Relaxed surfaces of Cs3BiO (P31)

Miller indices refer to the conventional cell with roughly a = 11.3 Å, c = 16.0 Å. A slab's termination, or an adsorbate's site, needn't be the most stable one. Unless it was free, the lattice is the bulk crystal's, which may come from another functional.

A (0001) slab (9 Bi, 27 Cs and 9 O atoms), relaxed in r2SCAN+rVV10 with the first 18 atoms held:
45
Lattice="11.4145 0 0 -5.7073 9.8853 0 0 0 31.576" pbc="T T F"
Cs 1.845 5.516 12.787
Cs -0.041 2.052 13.489
Cs 5.804 5.434 13.938
Cs -0.183 8.803 14.177
Bi 3.766 8.708 15.078
Bi 3.739 2.289 15.254
Bi -1.88 5.468 15.409
O 10.418 0.415 15.947
O 4.751 7.234 16.116
O 2.044 8.74 16.199
Cs -4.001 8.829 16.226
Cs 7.723 1.914 16.566
Cs 2.116 5.731 16.784
Cs 0.08 2.58 17.301
Cs 5.927 5.207 17.685
Cs 0.008 8.725 18.087
Cs 3.95 8.824 18.789
Cs 3.807 2.31 19.238
Cs -3.56 8.61 8.472
Cs 7.36 2.277 8.56
Cs 1.996 5.703 8.783
Bi 0.015 2.265 9.725
Bi 5.768 5.542 10.183
Bi 0.023 8.819 10.35
O 0.911 0.645 10.627
O 9.619 2.174 10.705
Cs 3.94 8.978 10.695
O 0.882 3.752 10.861
Cs 3.559 2.275 11.135
Cs -1.773 5.259 11.23
Cs -3.565 8.635 12.235
Cs 7.358 2.193 12.377
Cs -1.799 5.278 19.31
Bi -3.667 8.718 20.371
Bi 7.543 2.146 20.808
Bi 1.888 5.507 20.885
O 5.852 8.731 21.161
O 2.868 0.432 21.375
O -2.831 7.157 21.426
Cs 0.202 1.782 21.783
Cs 5.924 5.86 21.969
Cs -0.461 8.766 22.26
Cs 3.412 8.775 22.6
Cs 3.954 2.539 22.939
Cs -1.719 5.083 23

A (0001) slab (9 Bi, 27 Cs and 9 O atoms), relaxed in r2SCAN+rVV10 with the first 18 atoms held:
45
Lattice="11.4145 0 0 -5.7073 9.8853 0 0 0 31.8771" pbc="T T F"
Cs -3.513 8.526 12.704
Cs 7.253 2.149 13.088
Cs 1.845 5.516 13.489
Cs -0.041 2.052 14.192
Cs 5.804 5.434 14.64
Cs -0.183 8.803 14.88
Bi 3.766 8.708 15.781
Bi 3.739 2.289 15.956
Bi -1.88 5.468 16.111
O 10.418 0.415 16.649
O 4.751 7.234 16.818
O 2.044 8.74 16.901
Cs -4.001 8.829 16.928
Cs 7.723 1.914 17.269
Cs 2.116 5.731 17.486
Cs 0.08 2.58 18.004
Cs 5.927 5.207 18.388
Cs 0.008 8.725 18.789
Cs -1.919 5.697 8.742
Cs -3.844 9.107 8.975
Cs 7.246 1.946 9.232
Cs 2.307 5.573 9.456
Bi -0.089 2.321 10.384
Bi 6.033 5.564 10.609
Bi -0.107 8.599 10.736
O 0.848 0.686 11.211
O 9.543 2.157 11.395
O 0.838 3.782 11.498
Cs 3.921 8.949 11.484
Cs 3.5 2.258 11.855
Cs -1.773 5.115 12.381
Cs 3.898 8.872 19.511
Cs 3.813 2.407 19.854
Cs -1.732 5.269 20.291
Bi -3.988 9.383 20.883
O -2.97 7.62 21.148
Bi 7.451 2.06 21.215
Bi 2.143 5.629 21.346
O 5.757 9.035 22.015
O 2.766 0.727 22.154
Cs 6.314 6.171 22.554
Cs 0.029 2.239 22.736
Cs -0.811 8.594 22.782
Cs 3.269 8.895 23.242
Cs 4.129 2.754 23.478

A (10-10) slab (18 Bi, 54 Cs and 18 O atoms), relaxed in r2SCAN+rVV10 with the first 48 atoms held:
90
Lattice="11.4145 0 0 0 15.8983 0 0 0 36.1315" pbc="T T F"
O 6.565 0.56 12.722
O 8.482 11.328 12.88
O 4.71 5.86 12.962
Cs 3.94 0.839 14.327
Cs 7.413 6.138 14.434
Cs 3.95 8.702 14.439
O 5.846 11.159 14.449
Cs 11.101 11.996 14.411
Cs 7.505 14.001 14.369
Bi 11.382 0.022 14.484
Cs 11.232 4.09 14.46
O 2.044 6.112 14.522
Cs 0.008 7.999 14.538
Bi 7.698 10.291 14.47
Bi 3.766 4.991 14.555
Cs 3.433 12.514 14.598
Cs 7.901 1.915 14.737
O 4.751 6.029 16.029
O 8.53 11.411 15.978
Cs 2.116 6.697 17.532
Cs 5.896 11.778 17.532
Cs 2.007 14.689 17.621
Cs 1.845 2.7 17.747
Bi 1.912 10.621 17.739
Cs 9.562 13.299 17.733
Cs 5.804 3.851 17.829
Bi 9.535 5.321 17.795
Bi 5.82 15.766 17.76
Cs 9.59 9.389 17.937
Cs 9.613 1.397 18.075
Cs 5.927 7.598 18.056
O 0.84 0.812 19.518
Cs 0.08 7.214 20.683
Cs 3.942 12.898 20.733
Cs 3.503 1.18 21.022
Bi 3.739 5.167 20.974
Cs 3.807 9.15 20.953
Bi 11.365 15.59 20.993
O 9.596 0.729 21.109
Cs 7.253 2.299 21.114
Cs 7.511 14.45 21.121
Cs 11.374 3.402 21.21
Bi 7.563 10.466 21.169
Cs 7.723 6.479 21.349
Cs 0.061 11.438 21.257
O 0.858 0.56 22.607
O 10.418 5.86 22.847
O 2.775 11.328 22.765
Cs 7.771 2.915 8.074
Cs 10.847 7.928 9.127
O 6.596 1.191 9.768
Cs 9.929 11.793 10.682
Cs 6.11 7.225 10.887
Cs 1.995 14.292 11.042
Bi 5.674 15.736 10.988
Bi 9.426 4.978 11.101
Cs 9.175 0.964 11.247
O 3.843 0.732 11.308
Cs 1.562 2.294 11.312
Cs 5.733 11.518 11.447
Cs 5.682 3.315 11.535
Cs 2.096 6.486 11.547
Bi 1.957 10.285 11.452
Cs 1.66 6.239 24.145
Cs 1.866 14.044 24.107
Cs 9.641 8.756 24.205
Cs 9.64 0.943 24.259
Cs 5.446 11.972 24.278
Cs 9.21 12.668 24.315
Bi 5.745 0.001 24.438
O 7.755 6.174 24.428
Cs 5.662 8.015 24.375
Bi 2.009 10.342 24.415
O 0.182 11.262 24.389
Cs 2.273 2.024 24.537
Cs 5.629 4.065 24.458
Bi 9.453 5.021 24.469
O 2.875 11.421 25.947
O 10.411 6 26.002
Bi 7.83 10.566 27.17
Bi 3.595 5.766 27.317
Bi 0.515 15.88 27.304
Cs 0.182 12.005 27.41
Cs 3.955 13.69 27.361
Cs 7.58 6.622 27.508
Cs 0.183 7.866 27.594
Cs 0.078 3.846 27.934
Cs 8.236 14.658 27.875
Cs 4.252 9.599 28.087
Cs 4.044 2.03 28.156
